Relaxed crystal structures

BaMgSn2Se6 (P-62m), relaxed in r2SCAN:
{"group": "P-62m", "cell": {"a": 6.602, "c": 8.082}, "sites": [["Ba", "1a", 0, 0, 0], ["Mg", "1b", 0, 0, 0.5], ["Sn", "2d", "1/3", "2/3", 0.5], ["Se", "6i", 0.3452, 0, 0.2922]]}

BaMgSn2Se6 (P-31m), relaxed in r2SCAN:
{"group": "P-31m", "cell": {"a": 6.739, "c": 7.767}, "sites": [["Ba", "1a", 0, 0, 0], ["Mg", "1b", 0, 0, 0.5], ["Sn", "2d", "1/3", "2/3", 0.5], ["Se", "6k", 0.3431, 0, 0.3018]]}

BaMgSn2Se6 (P1), relaxed in r2SCAN:
{"group": "P1", "cell": {"a": 6.82, "b": 6.725, "c": 7.201, "alpha": 93.57, "beta": 105, "gamma": 101.62}, "sites": [["Ba", "1a", 0, 0, 0], ["Mg", "1a", 0.2268, 0.4441, 0.5214], ["Sn", "1a", 0.6237, 0.125, 0.3989], ["Sn", "1a", 0.4711, 0.5681, 0.0885], ["Se", "1a", 0.4907, 0.7184, 0.7843], ["Se", "1a", 0.9119, 0.345, 0.6639], ["Se", "1a", 0.7667, 0.8003, 0.3573], ["Se", "1a", 0.2808, 0.0782, 0.4709], ["Se", "1a", 0.5455, 0.2089, 0.0445], ["Se", "1a", 0.1258, 0.5322, 0.1641]]}

BaMgSn2Se6 (I4/mcm), relaxed in r2SCAN:
{"group": "I4/mcm", "cell": {"a": 8.145, "c": 19.745}, "sites": [["Ba", "4a", 0, 0, 0.25], ["Mg", "4b", 0, 0.5, 0.25], ["Sn", "8g", 0, 0.5, 0.0851], ["Se", "8h", 0.3333, 0.8333, 0], ["Se", "16l", 0.1722, 0.6722, 0.167]]}

BaMgSn2Se6 (C2/c), relaxed in r2SCAN:
{"group": "C2/c", "cell": {"a": 13.878, "b": 12.16, "c": 7.485, "beta": 108.45}, "sites": [["Ba", "4e", 0, 0.3069, 0.25], ["Mg", "4e", 0, 0.8969, 0.25], ["Sn", "8f", 0.2841, 0.0997, 0.2315], ["Se", "8f", 0.0952, 0.0781, 0.1255], ["Se", "8f", 0.3491, 0.2877, 0.3399], ["Se", "8f", 0.3792, 0.0342, 1.0056]]}

BaMgSn2Se6 (P-1), relaxed in r2SCAN:
{"group": "P-1", "cell": {"a": 7.786, "b": 8.973, "c": 10.739, "alpha": 97.59, "beta": 111.33, "gamma": 75.7}, "sites": [["Ba", "2i", 0.6551, 0.735, -0.1646], ["Mg", "2i", 0.2168, 0.7501, 0.96], ["Sn", "2i", 0.1232, 0.8287, 0.2945], ["Sn", "2i", 0.6504, 0.7029, 0.2915], ["Se", "2i", 0.0781, 0.6334, 0.0987], ["Se", "2i", 0.4994, 0.8723, 0.0922], ["Se", "2i", 1.0644, 0.0967, 0.2223], ["Se", "2i", 0.7141, 0.4184, 0.2411], ["Se", "2i", 0.9382, 0.8092, 0.4425], ["Se", "2i", 0.4659, 0.757, 0.4561]]}

BaMgSn2Se6 (P21/c), relaxed in r2SCAN:
{"group": "P2_1/n", "cell": {"a": 14.84, "b": 12.544, "c": 11.781, "beta": 90.19}, "sites": [["Ba", "4e", 0.6725, 0.7636, 0.234], ["Ba", "4e", 0.674, 0.7688, 0.6045], ["Mg", "4e", 0.0905, 0.4278, 0.2515], ["Sn", "4e", 0.0998, 0.4247, 0.5792], ["Sn", "4e", 0.0985, 0.4218, 0.9189], ["Mg", "4e", 0.598, 0.4378, 0.2497], ["Sn", "4e", 0.6086, 0.4395, 0.5828], ["Sn", "4e", 0.6045, 0.4413, 0.9174], ["Se", "4e", 0.1382, 0.2003, 0.2516], ["Se", "4e", 0.1547, 0.2022, 0.582], ["Se", "4e", 0.1459, 0.2002, 0.9174], ["Se", "4e", 0.4857, 0.1255, 0.2485], ["Se", "4e", 0.4704, 0.1218, 0.5823], ["Se", "4e", 0.4745, 0.1211, 0.9214], ["Se", "4e", 0.7823, 0.5307, 0.2504], ["Se", "4e", 0.7844, 0.5367, 0.5869], ["Se", "4e", 0.7872, 0.536, 0.9135], ["Se", "4e", 0.4201, 0.4161, 0.2494], ["Se", "4e", 0.4259, 0.4106, 0.5794], ["Se", "4e", 0.4259, 0.4139, 0.9218]]}

BaMgSn2Se6 (Pnma), no spin, relaxed in r2SCAN:
{"group": "Pnma", "cell": {"a": 12.55, "b": 11.736, "c": 14.97}, "sites": [["Ba", "8d", 0.7652, 0.5644, 0.6748], ["Mg", "4c", 0.4257, 0.25, 0.1034], ["Sn", "8d", 0.4225, 0.5844, 0.0908], ["Mg", "4c", 0.4316, 0.25, 0.5981], ["Sn", "8d", 0.4391, 0.5786, 0.6018], ["Se", "4c", 0.1986, 0.25, 0.1501], ["Se", "8d", 0.2012, 0.5828, 0.1439], ["Se", "4c", 0.1254, 0.25, 0.4665], ["Se", "8d", 0.1215, 0.5881, 0.4799], ["Se", "4c", 0.5513, 0.25, 0.7936], ["Se", "8d", 0.5307, 0.5766, 0.784], ["Se", "4c", 0.4136, 0.25, 0.4177], ["Se", "8d", 0.4151, 0.5888, 0.4248]]}

BaMgSn2Se6 (C2/m), relaxed in r2SCAN:
{"group": "C2/m", "cell": {"a": 6.729, "b": 11.77, "c": 8.208, "beta": 107.49}, "sites": [["Ba", "2d", 0, 0.5, 0.5], ["Mg", "2a", 0, 0, 0], ["Sn", "4g", 0, 0.3374, 0], ["Se", "4i", 0.7379, 0, 0.1995], ["Se", "8j", 0.2422, 0.1702, 0.1932]]}

BaMgSn2Se6 (C2/m), relaxed in r2SCAN:
{"group": "C2/m", "cell": {"a": 6.919, "b": 11.834, "c": 14.245, "beta": 99.16}, "sites": [["Ba", "4h", 0, 0.1649, 0.5], ["Mg", "4i", 0.0724, 0, 0.2253], ["Sn", "8j", 0.0794, 0.3311, 0.2201], ["Se", "4i", 0.7645, 0, 0.3419], ["Se", "8j", 0.2769, 0.1689, 0.3389], ["Se", "4i", 0.383, 0, 0.1257], ["Se", "8j", 0.8738, 0.1684, 0.1219]]}

BaMgSn2Se6 (Pccn), no spin, relaxed in r2SCAN:
{"group": "Pccn", "cell": {"a": 8.113, "b": 8.296, "c": 19.877}, "sites": [["Ba", "4c", 0.25, 0.25, 0.1651], ["Mg", "4d", 0.25, 0.75, 0.3338], ["Sn", "4d", 0.25, 0.75, 0.1691], ["Sn", "4d", 0.25, 0.75, 0.4958], ["Se", "8e", 0.0726, 0.5903, 0.4169], ["Se", "8e", 0.0826, 0.576, 0.748], ["Se", "8e", 0.0832, 0.584, 0.0845]]}

BaMgSn2Se6 (C2/c), relaxed in r2SCAN+rVV10:
{"group": "C2/c", "cell": {"a": 13.797, "b": 12.053, "c": 7.427, "beta": 108.41}, "sites": [["Ba", "4e", 0, 0.3071, 0.25], ["Mg", "4e", 0, 0.8961, 0.25], ["Sn", "8f", 0.2843, 0.1002, 0.2342], ["Se", "8f", 0.0949, 0.078, 0.126], ["Se", "8f", 0.3475, 0.2904, 0.3413], ["Se", "8f", 0.3806, 0.0359, 0.0075]]}

BaMgSn2Se6 (P21/c), relaxed in r2SCAN:
{"group": "P2_1/c", "cell": {"a": 6.913, "b": 12.97, "c": 15.548, "beta": 115}, "sites": [["Ba", "4e", 0.0287, 0.2277, 0.2161], ["Mg", "4e", 0.2076, 0.0559, 0.9457], ["Sn", "4e", 0.2999, 0.7437, 0.6051], ["Sn", "4e", 0.4792, 0.0101, 0.7455], ["Se", "4e", 0.0879, 0.2435, 0.4384], ["Se", "4e", 0.1331, 0.0131, 0.7618], ["Se", "4e", 0.1885, 0.0473, 0.1145], ["Se", "4e", 0.3884, 0.6425, 0.4863], ["Se", "4e", 0.4801, 0.7025, 0.7865], ["Se", "4e", 0.4935, 0.5861, 0.1047]]}

BaMgSn2Se6 (P21/c), relaxed in r2SCAN+rVV10:
{"group": "P2_1/c", "cell": {"a": 6.867, "b": 12.88, "c": 15.21, "beta": 115.34}, "sites": [["Ba", "4e", 0.0336, 0.225, 0.2177], ["Mg", "4e", 0.2069, 0.0579, 0.9447], ["Sn", "4e", 0.2974, 0.7461, 0.6029], ["Sn", "4e", 0.4739, 0.0149, 0.7398], ["Se", "4e", 0.0943, 0.2398, 0.4449], ["Se", "4e", 0.1254, 0.0164, 0.756], ["Se", "4e", 0.1905, 0.0425, 0.1164], ["Se", "4e", 0.3884, 0.6416, 0.484], ["Se", "4e", 0.4791, 0.7087, 0.7893], ["Se", "4e", 0.49, 0.5838, 0.0974]]}

BaMgSn2Se6 (P212121), relaxed in r2SCAN+rVV10:
{"group": "P2_12_12_1", "cell": {"a": 6.647, "b": 10.205, "c": 16.527}, "sites": [["Ba", "4a", 0.0269, 0.0572, 0.3525], ["Mg", "4a", 0.083, 0.4362, 0.4686], ["Sn", "4a", -0.0094, 0.2435, 0.8883], ["Sn", "4a", 0.0869, 0.1222, 0.6611], ["Se", "4a", 0.0202, 0.4963, 0.6242], ["Se", "4a", 0.1706, 0.363, 1.0007], ["Se", "4a", 0.2133, 0.0959, 0.1596], ["Se", "4a", 0.2264, 0.7542, 0.2738], ["Se", "4a", 0.2128, 0.3708, 0.323], ["Se", "4a", 0.251, 0.7903, 0.033]]}
